Relaxed crystal structures

KPrPd6O8 (Pm-3), relaxed in r2SCAN:
{"group": "Pm-3", "cell": {"a": 5.845}, "sites": [["K", "1a", 0, 0, 0], ["Pr", "1b", 0.5, 0.5, 0.5], ["Pd", "6f", 0.249, 0, 0.5], ["O", "8i", 0.2566, 0.2566, 0.2566]]}

K3LiPr4Pd24O32 (Imm2), relaxed in r2SCAN:
{"group": "Imm2", "cell": {"a": 11.655, "b": 11.656, "c": 11.658}, "sites": [["Li", "2a", 0, 0, 0.018], ["K", "2a", 0, 0, 0.5004], ["K", "2b", 0, 0.5, 0], ["K", "2b", 0, 0.5, 0.5001], ["Pr", "8e", 0.2498, 0.2497, 0.2498], ["Pd", "4c", 0.1231, 0, 0.2493], ["Pd", "4c", 0.123, 0, 0.7517], ["Pd", "4c", 0.3753, 0, 0.2503], ["Pd", "4c", 0.3753, 0, 0.75], ["Pd", "8e", 0.2486, 0.123, -0.0002], ["Pd", "8e", 0.2499, 0.1247, 0.5002], ["Pd", "4d", 0, 0.2488, 0.123], ["Pd", "4d", 0, 0.2501, 0.3755], ["Pd", "4d", 0, 0.2503, 0.6248], ["Pd", "4d", 0, 0.2486, 0.8769], ["O", "8e", 0.1227, 0.1227, 0.123], ["O", "8e", 0.1283, 0.1283, 0.3714], ["O", "8e", 0.1283, 0.1283, 0.6292], ["O", "8e", 0.1248, 0.1248, 0.8753], ["O", "8e", 0.3709, 0.1281, 0.1283], ["O", "8e", 0.3717, 0.129, 0.3718], ["O", "8e", 0.3718, 0.1289, 0.6284], ["O", "8e", 0.3711, 0.1284, 0.8718]]}

K3Pr4CuPd24O32 (Imm2), relaxed in PBEsol:
{"group": "Imm2", "cell": {"a": 11.587, "b": 11.589, "c": 11.596}, "sites": [["Cu", "2a", 0, 0, 0.0514], ["K", "2a", 0, 0, 0.5009], ["K", "2b", 0, 0.5, -0.0006], ["K", "2b", 0, 0.5, 0.5001], ["Pr", "8e", 0.25, 0.2498, 0.2496], ["Pd", "4c", 0.125, 0, 0.2515], ["Pd", "4c", 0.1234, 0, 0.7516], ["Pd", "4c", 0.3752, 0, 0.25], ["Pd", "4c", 0.3755, 0, 0.7502], ["Pd", "8e", 0.2493, 0.1236, -0.0011], ["Pd", "8e", 0.2502, 0.1249, 0.5005], ["Pd", "4d", 0, 0.2507, 0.1228], ["Pd", "4d", 0, 0.2497, 0.3755], ["Pd", "4d", 0, 0.2502, 0.625], ["Pd", "4d", 0, 0.2484, 0.8761], ["O", "8e", 0.1214, 0.1213, 0.1202], ["O", "8e", 0.1286, 0.1282, 0.3726], ["O", "8e", 0.128, 0.128, 0.629], ["O", "8e", 0.1262, 0.1259, 0.8735], ["O", "8e", 0.3711, 0.128, 0.1277], ["O", "8e", 0.3721, 0.1288, 0.3719], ["O", "8e", 0.3722, 0.1281, 0.6284], ["O", "8e", 0.3719, 0.1284, 0.8719]]}
